Relaxed structures from a DFT study of InMe3 adsorbed on AlN(0001), with NH2 on three in four of the top Al atoms and NH3 on the rest

They can include metastable forms and reference structures, such as a clean host or a free molecule. Learned potentials proposed many of the starting structures, and made any amorphous part.

A slab (Al48C3H45InN60), relaxed in r2SCAN+rVV10 with the first 57 atoms held:
157
Lattice="10.7517 0 0 -5.3759 9.3113 0 0 0 33" pbc="T T F"
H 1.787 0.009 5
H -0.886 1.552 5
H 1.786 3.095 5
H 7.163 3.113 5
H 4.49 4.656 5
H 1.787 6.216 5
H 7.163 6.199 5
H -0.885 7.759 5
H 1.787 9.303 5
N 7.169 0.002 6.022
N 4.48 1.552 6.023
N 9.854 1.552 6.022
N 1.793 3.106 6.022
N 7.169 3.103 6.022
N -0.896 4.656 6.023
N 4.478 4.656 6.022
N -3.583 6.209 6.023
N 1.793 6.206 6.022
N -0.897 7.76 6.023
N 4.48 7.759 6.023
N -3.583 9.31 6.023
Al 3.621 0.063 6.587
Al 0.896 1.552 6.617
Al 6.199 1.552 6.587
Al 3.62 3.041 6.587
Al -1.755 3.167 6.587
Al 0.823 4.656 6.587
Al 6.272 4.656 6.617
Al -1.755 6.144 6.587
Al 3.62 6.271 6.587
Al 0.896 7.76 6.617
Al 6.199 7.759 6.587
Al 3.621 9.248 6.587
N 3.584 0 8.482
N 8.96 0 8.482
N 0.896 1.552 8.482
N 6.272 1.552 8.482
N -1.792 3.104 8.482
N 3.584 3.104 8.482
N 0.896 4.656 8.482
N 6.272 4.656 8.482
N -1.792 6.207 8.482
N 3.584 6.207 8.482
N -4.48 7.759 8.482
N 0.896 7.759 8.482
Al 1.792 0 9.07
Al 7.168 0 9.07
Al -0.896 1.552 9.07
Al 4.48 1.552 9.07
Al 1.792 3.104 9.07
Al 7.168 3.104 9.07
Al -0.896 4.656 9.07
Al 4.48 4.656 9.07
Al -3.584 6.207 9.07
Al 1.792 6.207 9.07
Al -0.896 7.759 9.07
Al 4.48 7.759 9.07
N 1.791 0.005 10.946
N 4.484 4.652 10.95
N 1.794 6.213 10.949
N 7.16 6.205 10.948
N -0.89 7.758 10.948
N -0.892 1.549 10.952
N 4.481 1.553 10.958
N 1.786 3.102 10.95
N 7.168 3.109 10.951
N -0.896 4.654 10.955
N 4.48 7.759 10.96
N 1.789 9.31 10.95
Al 8.954 0.003 11.567
Al 0.896 1.551 11.58
Al 6.279 1.555 11.566
Al 3.577 3.107 11.563
Al 8.96 3.098 11.567
Al 0.901 4.662 11.562
Al 6.271 4.654 11.584
Al -1.799 6.21 11.552
Al 3.585 6.198 11.567
Al -4.473 7.763 11.561
Al 0.9 7.759 11.582
Al -1.794 9.305 11.553
N 3.566 3.099 13.445
N 0.899 4.675 13.443
N -1.806 6.21 13.424
N 3.596 6.19 13.45
N -4.468 7.774 13.445
N -1.794 9.302 13.434
N 0.9 1.547 13.46
N 6.276 1.562 13.45
N -1.783 3.096 13.45
N 6.27 4.655 13.463
N 0.901 7.759 13.459
N 3.572 9.309 13.451
Al 4.476 1.548 13.963
Al -0.899 4.664 13.974
Al 4.483 7.757 13.971
Al 1.809 0.011 14.071
Al 7.156 0.004 14.093
Al 9.858 1.54 14.085
Al 1.767 3.113 14.07
Al 7.179 3.112 14.092
Al 4.485 4.63 14.087
Al 1.806 6.219 14.086
Al 7.163 6.21 14.069
Al -0.895 7.747 14.055
N 7.01 0.051 15.937
N 9.9 1.374 15.923
N 4.452 1.46 15.894
N 1.57 3.142 15.896
N 7.302 3.202 15.933
N 4.519 4.416 15.924
N -0.942 4.748 15.902
N 7.037 6.226 15.929
N 1.931 6.336 15.929
N -0.849 7.622 15.896
N 4.509 7.694 15.9
N 1.777 0.008 15.993
H 0.852 0.444 16.139
H 5.25 0.876 16.188
H 3.583 1.029 16.224
H -1.841 4.369 16.221
H 7.01 5.257 16.242
H -0.859 5.755 16.167
H 5.322 7.123 16.198
H 3.619 7.283 16.214
H -3.765 8.335 16.21
H 4.551 2.411 16.264
H -0.17 4.189 16.273
H -0.046 8.133 16.253
H 4.601 8.633 16.291
H 7.197 0.907 16.437
H 9.082 1.046 16.415
H 7.984 2.636 16.416
H 1.769 3.989 16.406
H 3.659 4.139 16.377
H 2.542 5.7 16.421
H -2.931 6.615 16.44
H -1.627 7.987 16.431
H -0.364 2.067 16.476
H 1.821 2.367 16.493
H 6.461 3.288 16.487
H 5.015 5.05 16.536
H 1.106 6.493 16.493
H 1.945 8.567 16.479
H 3.327 2.748 18.338
H 10.052 0.071 18.539
In 2.083 0.227 18.505
H -1.718 7.21 18.643
H -0.647 8.62 18.581
H 1.609 2.991 18.721
H 5.344 7.739 18.654
C 2.475 2.35 18.893
C -1.594 8.243 18.972
C 5.469 8.774 18.979
H 2.728 2.412 19.955
H -1.522 8.236 20.063
H 5.339 8.797 20.063

A slab (Al48C3H45InN60), relaxed in r2SCAN+rVV10 with the first 57 atoms held:
157
Lattice="10.7517 0 0 -5.3759 9.3113 0 0 0 33" pbc="T T F"
H 1.787 0.009 5
H -0.886 1.552 5
H 1.786 3.095 5
H 7.163 3.113 5
H 4.49 4.656 5
H 1.787 6.216 5
H 7.163 6.199 5
H -0.885 7.759 5
H 1.787 9.303 5
N 7.169 0.002 6.022
N 4.48 1.552 6.023
N 9.854 1.552 6.022
N 1.793 3.106 6.022
N 7.169 3.103 6.022
N -0.896 4.656 6.023
N 4.478 4.656 6.022
N -3.583 6.209 6.023
N 1.793 6.206 6.022
N -0.897 7.76 6.023
N 4.48 7.759 6.023
N -3.583 9.31 6.023
Al 3.621 0.063 6.587
Al 0.896 1.552 6.617
Al 6.199 1.552 6.587
Al 3.62 3.041 6.587
Al -1.755 3.167 6.587
Al 0.823 4.656 6.587
Al 6.272 4.656 6.617
Al -1.755 6.144 6.587
Al 3.62 6.271 6.587
Al 0.896 7.76 6.617
Al 6.199 7.759 6.587
Al 3.621 9.248 6.587
N 3.584 0 8.482
N 8.96 0 8.482
N 0.896 1.552 8.482
N 6.272 1.552 8.482
N -1.792 3.104 8.482
N 3.584 3.104 8.482
N 0.896 4.656 8.482
N 6.272 4.656 8.482
N -1.792 6.207 8.482
N 3.584 6.207 8.482
N -4.48 7.759 8.482
N 0.896 7.759 8.482
Al 1.792 0 9.07
Al 7.168 0 9.07
Al -0.896 1.552 9.07
Al 4.48 1.552 9.07
Al 1.792 3.104 9.07
Al 7.168 3.104 9.07
Al -0.896 4.656 9.07
Al 4.48 4.656 9.07
Al -3.584 6.207 9.07
Al 1.792 6.207 9.07
Al -0.896 7.759 9.07
Al 4.48 7.759 9.07
N 1.791 0.005 10.948
N -0.89 1.554 10.948
N 7.165 3.108 10.949
N 7.163 6.202 10.946
N -0.89 7.759 10.945
N 4.481 1.552 10.959
N 1.791 3.101 10.952
N -0.894 4.655 10.958
N 4.483 4.654 10.955
N 1.793 6.21 10.951
N 4.48 7.758 10.954
N 1.788 9.308 10.951
Al 8.959 0.004 11.555
Al 0.898 1.553 11.584
Al 6.277 1.554 11.565
Al 3.579 3.105 11.571
Al 8.955 3.098 11.559
Al 0.905 4.657 11.567
Al 6.272 4.654 11.582
Al -1.797 6.214 11.553
Al 3.584 6.204 11.569
Al -4.475 7.761 11.557
Al 0.896 7.756 11.582
Al -1.793 9.305 11.559
N 8.961 0.006 13.428
N 8.951 3.099 13.441
N -1.801 6.214 13.427
N -4.473 7.762 13.433
N -1.79 9.299 13.437
N 0.898 1.554 13.464
N 6.28 1.559 13.451
N 3.576 3.098 13.459
N 0.901 4.661 13.452
N 6.273 4.652 13.465
N 3.591 6.205 13.456
N 0.896 7.753 13.46
Al 4.48 1.541 13.986
Al -0.903 4.658 13.956
Al 4.485 7.77 13.981
Al 1.794 0.003 14.069
Al 9.854 1.548 14.076
Al 1.781 3.106 14.097
Al 7.176 3.11 14.086
Al 4.482 4.647 14.079
Al 1.801 6.213 14.093
Al 7.164 6.208 14.066
Al -0.893 7.749 14.07
Al 1.798 9.308 14.064
N 1.868 0.058 15.929
N 4.46 1.399 15.923
N 9.876 1.482 15.929
N 1.659 3.133 15.941
N 4.505 4.483 15.917
N -0.961 4.696 15.877
N 7.068 6.22 15.916
N 1.909 6.285 15.937
N -0.872 7.614 15.928
N 4.535 7.841 15.917
N 1.717 9.288 15.911
N 7.101 3.062 16.002
H 6.166 3.482 16.14
H 5.284 0.84 16.208
H 3.577 0.911 16.188
H 6.946 2.075 16.211
H -1.818 4.266 16.231
H -0.927 5.694 16.173
H 5.378 7.338 16.239
H 1.783 8.317 16.216
H 4.573 8.843 16.194
H 1.071 0.542 16.33
H -0.103 2.063 16.256
H 3.671 4.083 16.327
H -0.174 4.178 16.27
H 3.689 7.42 16.305
H -0.058 8.053 16.344
H 7.824 0.434 16.44
H 9.069 1.859 16.411
H 4.505 2.309 16.377
H 1.77 4.001 16.444
H 6.858 5.332 16.351
H 2.626 5.731 16.384
H -2.872 6.558 16.42
H -1.649 8.064 16.399
H -3.545 8.452 16.36
H 1.967 2.369 16.526
H 1.102 6.327 16.543
H 4.88 5.164 16.562
H -0.513 3.168 18.336
H 5.964 0.925 18.532
In 7.442 3.305 18.509
H 6.11 5.783 18.454
H -0.973 4.86 18.647
H 7.668 0.534 18.8
H 4.936 4.49 18.793
C -1.21 3.818 18.868
C 6.881 1.256 19.023
C 5.953 4.839 18.98
H -1.045 3.662 19.938
H 6.706 1.232 20.102
H 6.035 5.046 20.05

A slab (Al48C3H45InN60), relaxed in r2SCAN+rVV10 with the first 57 atoms held:
157
Lattice="10.7517 0 0 -5.3759 9.3113 0 0 0 33" pbc="T T F"
H 1.787 0.009 5
H -0.886 1.552 5
H 1.786 3.095 5
H 7.163 3.113 5
H 4.49 4.656 5
H 1.787 6.216 5
H 7.163 6.199 5
H -0.885 7.759 5
H 1.787 9.303 5
N 7.169 0.002 6.022
N 4.48 1.552 6.023
N 9.854 1.552 6.022
N 1.793 3.106 6.022
N 7.169 3.103 6.022
N -0.896 4.656 6.023
N 4.478 4.656 6.022
N -3.583 6.209 6.023
N 1.793 6.206 6.022
N -0.897 7.76 6.023
N 4.48 7.759 6.023
N -3.583 9.31 6.023
Al 3.621 0.063 6.587
Al 0.896 1.552 6.617
Al 6.199 1.552 6.587
Al 3.62 3.041 6.587
Al -1.755 3.167 6.587
Al 0.823 4.656 6.587
Al 6.272 4.656 6.617
Al -1.755 6.144 6.587
Al 3.62 6.271 6.587
Al 0.896 7.76 6.617
Al 6.199 7.759 6.587
Al 3.621 9.248 6.587
N 3.584 0 8.482
N 8.96 0 8.482
N 0.896 1.552 8.482
N 6.272 1.552 8.482
N -1.792 3.104 8.482
N 3.584 3.104 8.482
N 0.896 4.656 8.482
N 6.272 4.656 8.482
N -1.792 6.207 8.482
N 3.584 6.207 8.482
N -4.48 7.759 8.482
N 0.896 7.759 8.482
Al 1.792 0 9.07
Al 7.168 0 9.07
Al -0.896 1.552 9.07
Al 4.48 1.552 9.07
Al 1.792 3.104 9.07
Al 7.168 3.104 9.07
Al -0.896 4.656 9.07
Al 4.48 4.656 9.07
Al -3.584 6.207 9.07
Al 1.792 6.207 9.07
Al -0.896 7.759 9.07
Al 4.48 7.759 9.07
N 1.793 0.007 10.948
N -0.892 1.549 10.949
N 1.787 3.103 10.949
N 7.168 3.108 10.949
N 7.164 6.203 10.948
N -0.89 7.758 10.947
N 4.479 1.553 10.959
N -0.895 4.655 10.959
N 4.484 4.652 10.951
N 1.794 6.214 10.95
N 4.479 7.759 10.956
N 1.788 9.309 10.952
Al 8.956 0.003 11.565
Al 0.895 1.554 11.582
Al 6.277 1.556 11.564
Al 3.575 3.108 11.566
Al 8.959 3.095 11.563
Al 0.904 4.661 11.563
Al 6.27 4.654 11.583
Al -1.797 6.213 11.554
Al 3.586 6.201 11.566
Al -4.474 7.762 11.554
Al 0.896 7.758 11.582
Al -1.791 9.303 11.56
N 6.274 1.565 13.446
N -1.785 3.094 13.444
N 3.564 3.102 13.449
N 0.903 4.675 13.445
N -1.8 6.215 13.435
N -4.47 7.768 13.428
N -1.783 9.294 13.443
N 3.575 9.308 13.447
N 0.896 1.554 13.459
N 6.27 4.654 13.462
N 3.596 6.197 13.45
N 0.892 7.757 13.463
Al 4.477 1.551 13.971
Al -0.897 4.66 13.954
Al 4.489 7.76 13.978
Al 1.797 0.004 14.064
Al 7.158 0.008 14.077
Al 9.858 1.54 14.091
Al 1.768 3.111 14.085
Al 7.178 3.111 14.089
Al 4.483 4.637 14.086
Al 1.81 6.223 14.082
Al 7.157 6.212 14.065
Al -0.894 7.74 14.072
N 6.996 0.043 15.908
N 1.872 0.122 15.918
N 9.867 1.386 15.93
N 4.415 1.557 15.905
N 1.57 3.186 15.919
N 7.287 3.215 15.933
N 4.519 4.467 15.929
N -0.97 4.708 15.876
N 7.032 6.231 15.913
N 1.92 6.375 15.919
N 4.583 7.756 15.908
N -0.885 7.776 15.995
H -0.042 8.358 16.136
H 1.041 0.624 16.227
H 3.509 1.14 16.199
H 4.505 2.535 16.216
H -1.875 4.299 16.161
H -0.915 5.665 16.232
H 5.412 7.184 16.178
H -1.654 8.413 16.205
H 4.708 8.727 16.224
H 5.189 1.004 16.277
H -0.202 4.147 16.256
H 7.098 5.279 16.269
H 3.715 7.375 16.288
H 7.114 0.888 16.445
H 9.035 1.067 16.405
H 7.912 2.604 16.438
H 1.731 4.07 16.38
H 3.655 4.257 16.41
H 2.56 5.782 16.427
H -3.017 6.744 16.431
H 1.936 8.559 16.447
H -0.399 2.068 16.497
H 1.858 2.439 16.536
H 6.436 3.354 16.462
H 5.061 5.109 16.492
H 1.107 6.526 16.5
H -3.536 8.578 16.459
H 0.794 5.152 18.299
H -3.655 7.115 18.536
In -0.857 7.429 18.511
H 5.615 0.689 18.557
H -0.858 4.633 18.688
H -3.249 8.835 18.718
H 1.557 8.828 18.751
C -0.104 5.4 18.867
C -2.955 7.819 18.987
C 0.522 9.051 19.016
H 0.165 5.36 19.926
H -3.049 7.725 20.072
H 0.481 9.19 20.1

The free adsorbate (C3H9In), relaxed in r2SCAN+rVV10:
13
C3H9In
In -0.001 -0.001 -0.006
C 1.691 -1.358 0.027
H 1.717 -1.888 0.981
H 2.637 -0.834 -0.104
H 1.589 -2.107 -0.76
C -2.023 -0.785 0.023
H -2.042 -1.869 -0.073
H -2.609 -0.346 -0.786
H -2.508 -0.511 0.962
C 0.331 2.142 -0.057
H 0.955 2.445 0.786
H 0.866 2.411 -0.971
H -0.602 2.701 -0.022
